Relaxed structures: I4/mmm Pt2Si(112) on Fd-3m MgCu2(110)

3 cells of Pt2Si(112) on 2 of MgCu2(110), with [1-31] along [001]; the film is strained by +1.8% and −1.7% in the plane and +0.3% along its normal. The learned potential PET-MAD placed the film on the substrate, for up to three pairs of terminations. DFT then relaxed up to 6 Å on each side of the interface, with the rest of the substrate held and the rest of the film rigid, and the same atoms of each slab alone.

The interface (40 Cu, 20 Mg, 36 Pt and 18 Si atoms), relaxed in r2SCAN+rVV10:
114
Lattice="0 6.9397 0 -9.8142 0 0 0 0 35.84" pbc="T T F"
Mg -7.363 3.375 6.812
Mg -2.456 3.375 6.812
Mg -4.91 5.298 6.81
Mg -0.003 5.298 6.81
Cu -8.587 0.869 6.889
Cu -6.133 0.869 6.891
Cu -3.679 0.869 6.889
Cu -1.226 0.869 6.891
Cu -4.908 2.699 7.817
Cu -0.001 2.699 7.817
Cu -7.362 5.976 7.816
Cu -2.455 5.976 7.816
Cu -6.136 4.338 9.149
Cu -1.228 4.338 9.149
Mg -4.907 0.021 9.204
Mg 0 0.021 9.204
Mg -7.36 1.711 9.206
Mg -2.453 1.711 9.206
Cu -8.589 4.339 9.151
Cu -3.682 4.339 9.151
Cu -4.908 2.602 10.337
Cu -0.001 2.602 10.337
Cu -7.361 6.073 10.336
Cu -2.454 6.073 10.336
Cu -8.588 0.868 11.566
Cu -6.134 0.868 11.566
Cu -3.68 0.868 11.566
Cu -1.227 0.868 11.566
Mg -7.361 3.47 11.566
Mg -2.454 3.47 11.566
Mg -4.907 5.205 11.566
Mg 0 5.205 11.566
Cu -0.007 2.635 12.745
Cu -7.353 6.037 12.744
Cu -4.898 2.604 12.792
Cu -2.463 6.069 12.791
Mg -9.81 0.014 13.984
Mg -7.365 1.718 13.982
Cu -6.125 4.321 14.046
Cu -1.236 4.35 14.045
Mg -2.459 1.74 14.053
Cu -8.587 4.336 14.088
Cu -3.68 4.335 14.094
Mg -4.902 6.93 14.053
Cu -0.029 2.508 15.124
Cu -7.331 6.164 15.122
Cu -4.894 2.508 15.232
Cu -2.466 6.16 15.233
Mg -7.136 3.224 16.421
Mg -0.225 5.437 16.419
Cu -8.588 0.863 16.485
Cu -3.681 0.862 16.544
Mg -2.426 3.423 16.484
Mg -4.935 5.242 16.483
Cu -6.155 0.713 16.795
Cu -1.206 1.011 16.788
Cu -9.473 3.139 17.336
Cu -7.702 5.525 17.331
Cu -4.884 2.646 17.684
Cu -2.474 6.021 17.688
Pt -7.725 2.026 18.918
Pt -9.454 6.629 18.917
Pt -2.799 1.951 18.979
Si -3.683 4.329 19.013
Pt -1.21 4.276 19.018
Pt -6.157 4.38 19.017
Pt -4.567 6.703 18.979
Si -0.409 1.921 19.093
Si -6.957 6.734 19.095
Si -3.685 0.858 20.98
Si -6.966 3.176 20.965
Pt -4.495 3.174 21.032
Pt -2.875 5.482 21.034
Si -0.404 5.48 20.966
Pt -1.228 0.829 21.085
Pt -6.141 0.887 21.086
Pt -9.404 3.156 21.056
Pt -7.78 5.499 21.056
Pt -6.146 4.32 23.048
Si -3.688 4.328 23.045
Pt -1.228 4.336 23.048
Pt -7.772 2.025 23.059
Pt -2.879 2.015 23.051
Si -0.414 2.017 23.068
Pt -9.416 6.631 23.058
Si -6.961 6.639 23.068
Pt -4.495 6.642 23.052
Pt -6.146 0.855 25.073
Si -3.686 0.859 25.081
Pt -1.233 0.864 25.072
Pt -9.417 3.169 25.073
Si -6.958 3.172 25.081
Pt -4.505 3.177 25.072
Pt -7.776 5.49 25.072
Pt -2.874 5.482 25.073
Si -0.415 5.485 25.081
Pt -7.795 2.024 27.061
Pt -2.883 2.032 27.06
Pt -6.155 4.345 27.06
Pt -1.252 4.337 27.061
Pt -9.426 6.658 27.06
Pt -4.524 6.651 27.061
Si -0.429 2.027 27.15
Si -3.7 4.341 27.15
Si -6.972 6.654 27.15
Pt -1.281 0.846 29.031
Pt -6.138 0.912 29.032
Pt -9.409 3.225 29.032
Pt -4.552 3.159 29.031
Pt -7.823 5.473 29.031
Pt -2.866 5.539 29.032
Si -3.708 0.881 29.139
Si -6.979 3.194 29.139
Si -0.437 5.507 29.139

The strained slab of I4/mmm Pt2Si(112) alone (36 Pt and 18 Si atoms), relaxed in r2SCAN+rVV10:
54
Lattice="0 6.9397 0 -9.8142 0 0 0 0 24" pbc="T T F"
Si -0.418 2.01 6.876
Si -3.69 4.324 6.876
Si -6.961 6.637 6.876
Pt -7.818 1.959 7.031
Pt -2.833 2.061 7.031
Pt -1.275 4.272 7.031
Pt -6.104 4.374 7.031
Pt -4.547 6.586 7.031
Pt -9.375 6.687 7.031
Si -3.69 0.854 8.905
Si -6.962 3.167 8.905
Si -0.419 5.48 8.905
Pt -1.235 0.847 8.991
Pt -6.146 0.861 8.992
Pt -9.417 3.174 8.992
Pt -4.506 3.16 8.991
Pt -7.777 5.473 8.991
Pt -2.874 5.488 8.992
Pt -7.774 2.016 10.989
Pt -2.88 2.006 10.989
Si -0.42 2.011 10.967
Pt -6.151 4.319 10.989
Si -3.692 4.324 10.967
Pt -1.231 4.33 10.989
Pt -9.423 6.632 10.989
Si -6.963 6.638 10.967
Pt -4.503 6.643 10.989
Pt -6.149 0.85 13.002
Si -3.69 0.854 13.011
Pt -1.236 0.859 13.002
Pt -9.421 3.164 13.002
Si -6.961 3.167 13.011
Pt -4.508 3.172 13.002
Pt -7.779 5.485 13.002
Pt -2.878 5.477 13.002
Si -0.418 5.48 13.011
Pt -7.798 2.019 14.991
Pt -2.887 2.027 14.989
Pt -6.158 4.34 14.989
Pt -1.256 4.332 14.991
Pt -4.527 6.646 14.991
Pt -9.43 6.653 14.989
Si -0.432 2.023 15.08
Si -3.704 4.336 15.08
Si -6.975 6.649 15.08
Pt -1.284 0.841 16.961
Pt -6.141 0.907 16.962
Pt -9.412 3.22 16.962
Pt -4.555 3.155 16.961
Pt -7.827 5.468 16.961
Pt -2.869 5.534 16.962
Si -3.712 0.876 17.069
Si -6.983 3.189 17.069
Si -0.44 5.502 17.069

The interface (40 Cu, 20 Mg, 36 Pt and 18 Si atoms), relaxed in r2SCAN+rVV10:
114
Lattice="0 6.9397 0 -9.8142 0 0 0 0 38.4" pbc="T T F"
Cu -7.363 6.178 7.596
Cu -2.455 6.178 7.596
Mg -4.909 6.864 8.649
Mg -0.002 6.864 8.649
Mg -7.362 1.793 8.659
Mg -2.455 1.793 8.659
Cu -8.585 4.333 8.731
Cu -6.133 4.334 8.732
Cu -3.678 4.333 8.731
Cu -1.226 4.334 8.732
Cu -4.908 2.546 9.765
Cu -0.001 2.546 9.765
Cu -7.361 6.081 9.911
Cu -2.454 6.081 9.911
Cu -8.594 0.878 11.086
Cu -6.13 0.88 11.087
Cu -3.687 0.878 11.086
Cu -1.223 0.88 11.087
Mg -7.36 3.46 11.103
Mg -2.453 3.46 11.103
Mg -4.907 5.184 11.123
Mg 0 5.184 11.123
Cu -4.907 2.612 12.277
Cu 0 2.612 12.277
Cu -7.362 6.087 12.314
Cu -2.455 6.087 12.314
Mg -4.907 0 13.511
Mg 0 0 13.511
Mg -7.361 1.735 13.511
Mg -2.454 1.735 13.511
Cu -8.588 4.337 13.511
Cu -6.134 4.337 13.511
Cu -3.68 4.337 13.511
Cu -1.227 4.337 13.511
Cu -4.9 2.593 14.725
Cu -0.007 2.583 14.724
Cu -7.354 6.097 14.731
Cu -2.446 6.12 14.672
Mg -2.434 3.46 15.949
Cu -8.573 0.9 15.988
Cu -6.115 0.894 16.023
Cu -3.667 0.897 15.994
Mg -7.354 3.491 15.967
Mg -9.803 5.213 15.985
Mg -4.91 5.203 15.96
Cu -1.224 0.877 16.064
Cu -2.496 5.926 16.994
Cu -7.362 6.042 17.145
Cu -9.793 2.676 17.175
Cu -4.866 2.715 17.178
Mg -7.331 1.838 18.337
Mg -4.853 6.917 18.344
Mg -9.66 0.03 18.392
Mg -2.527 2.01 18.444
Cu -6.099 4.362 18.425
Cu -1.196 4.379 18.411
Cu -8.566 4.307 18.542
Cu -3.676 4.424 18.73
Cu -2.227 6.559 19.162
Cu -7.367 6.18 19.554
Si -9.487 3.237 20.504
Pt -7.012 3.256 20.676
Pt -0.384 5.555 20.72
Pt -3.736 0.908 20.758
Pt -8.657 1.018 20.782
Si -6.158 0.952 20.814
Pt -2.071 3.238 20.759
Pt -5.279 5.485 20.791
Si -2.903 5.451 20.958
Si -2.888 2.057 22.741
Si -6.202 4.361 22.737
Si -9.435 6.694 22.735
Pt -5.363 2.066 22.814
Pt -0.438 2.087 22.787
Pt -8.641 4.367 22.767
Pt -6.98 6.679 22.802
Pt -2.066 6.694 22.85
Pt -3.735 4.344 22.894
Pt -8.634 0.898 24.804
Si -6.18 0.904 24.814
Pt -3.715 0.912 24.822
Si -9.438 3.218 24.799
Pt -6.992 3.226 24.807
Pt -2.075 3.208 24.822
Pt -5.371 5.532 24.829
Si -2.891 5.537 24.846
Pt -0.424 5.53 24.817
Pt -5.354 2.058 26.837
Si -2.895 2.061 26.845
Pt -0.442 2.066 26.836
Pt -8.626 4.371 26.837
Si -6.166 4.374 26.845
Pt -3.713 4.379 26.836
Si -9.438 6.688 26.845
Pt -6.985 6.693 26.836
Pt -2.083 6.685 26.837
Pt -8.635 0.921 28.824
Pt -3.732 0.913 28.825
Pt -7.004 3.227 28.825
Pt -2.092 3.235 28.824
Pt -5.363 5.548 28.824
Pt -0.461 5.54 28.825
Si -6.18 0.917 28.914
Si -9.452 3.23 28.914
Si -2.909 5.543 28.914
Pt -0.489 2.049 30.795
Pt -5.346 2.115 30.796
Pt -8.618 4.428 30.796
Pt -3.761 4.362 30.795
Pt -7.032 6.675 30.795
Pt -2.075 6.741 30.796
Si -2.917 2.083 30.903
Si -6.188 4.397 30.903
Si -9.46 6.71 30.903

The interface (40 Cu, 20 Mg, 36 Pt and 18 Si atoms), relaxed in r2SCAN+rVV10:
114
Lattice="0 6.9397 0 -9.8142 0 0 0 0 36" pbc="T T F"
Cu -9.813 2.476 6.579
Cu -4.905 2.476 6.579
Cu -7.367 6.202 6.58
Cu -2.46 6.202 6.58
Mg -7.362 1.786 7.638
Mg -2.455 1.786 7.638
Mg -4.909 6.888 7.635
Mg -0.002 6.888 7.635
Cu -8.588 4.339 7.682
Cu -6.136 4.337 7.679
Cu -3.681 4.339 7.682
Cu -1.229 4.337 7.679
Cu -4.908 2.605 8.906
Cu -0.001 2.605 8.906
Cu -7.36 6.072 8.906
Cu -2.453 6.072 8.906
Cu -8.588 0.868 10.116
Cu -6.134 0.869 10.118
Cu -3.681 0.868 10.116
Cu -1.227 0.869 10.118
Mg -7.362 3.47 10.126
Mg -2.455 3.47 10.126
Mg -4.908 5.202 10.127
Mg -0.001 5.202 10.127
Cu -4.908 2.599 11.332
Cu 0 2.599 11.332
Cu -7.362 6.076 11.332
Cu -2.455 6.076 11.332
Mg -4.907 0 12.543
Mg 0 0 12.543
Mg -7.361 1.735 12.543
Mg -2.454 1.735 12.543
Cu -8.588 4.337 12.543
Cu -6.134 4.337 12.543
Cu -3.68 4.337 12.543
Cu -1.227 4.337 12.543
Cu -9.811 2.612 13.792
Cu -4.915 2.589 13.796
Cu -7.361 6.064 13.792
Cu -2.443 6.087 13.796
Mg -2.438 3.479 14.932
Mg -4.919 5.199 14.933
Cu -6.129 0.845 14.994
Cu -8.585 0.869 14.98
Cu -3.679 0.868 15.032
Cu -1.228 0.893 14.994
Mg -7.356 3.477 14.981
Mg -0.001 5.2 14.981
Cu -4.922 2.54 16.267
Cu -0.009 2.604 16.271
Cu -7.345 6.076 16.27
Cu -2.433 6.138 16.267
Cu -3.677 4.339 17.16
Mg -9.761 0.065 17.322
Mg -7.41 1.675 17.323
Cu -8.584 4.341 17.301
Mg -2.36 1.953 17.421
Mg -4.994 6.726 17.424
Cu -6.112 4.279 17.463
Cu -1.241 4.4 17.465
Pt -9.522 2.773 19.061
Pt -7.643 5.913 19.058
Pt -4.447 3.211 19.295
Pt -2.905 5.477 19.293
Si -7.177 3.429 19.401
Si -0.175 5.258 19.401
Pt -1.299 0.616 19.521
Si -3.676 0.875 19.53
Pt -6.054 1.132 19.521
Si -0.415 2.025 21.293
Si -3.677 4.346 21.27
Si -6.94 6.665 21.291
Pt -7.82 2.075 21.397
Pt -1.2 4.33 21.36
Pt -6.153 4.361 21.36
Pt -9.348 6.615 21.397
Pt -2.871 2.058 21.454
Pt -4.483 6.634 21.453
Pt -6.152 0.873 23.384
Si -3.679 0.877 23.436
Pt -1.205 0.88 23.385
Pt -9.42 3.195 23.398
Si -6.955 3.189 23.382
Pt -4.506 3.213 23.399
Pt -7.75 5.498 23.399
Pt -2.851 5.481 23.399
Si -0.402 5.505 23.382
Pt -7.767 2.039 25.416
Pt -2.865 2.03 25.416
Si -0.406 2.034 25.424
Pt -6.137 4.344 25.416
Si -3.677 4.347 25.424
Pt -1.224 4.352 25.416
Pt -9.408 6.657 25.416
Si -6.948 6.66 25.424
Pt -4.495 6.665 25.416
Pt -6.146 0.894 27.403
Pt -1.243 0.886 27.405
Pt -9.417 3.207 27.403
Pt -4.514 3.199 27.405
Pt -7.786 5.512 27.405
Pt -2.874 5.52 27.403
Si -3.691 0.889 27.494
Si -6.963 3.203 27.494
Si -0.42 5.516 27.494
Pt -7.814 2.021 29.375
Pt -2.857 2.087 29.375
Pt -1.271 4.335 29.375
Pt -6.128 4.4 29.375
Pt -4.543 6.648 29.375
Pt -9.4 6.714 29.375
Si -0.428 2.056 29.483
Si -3.699 4.369 29.483
Si -6.97 6.682 29.483
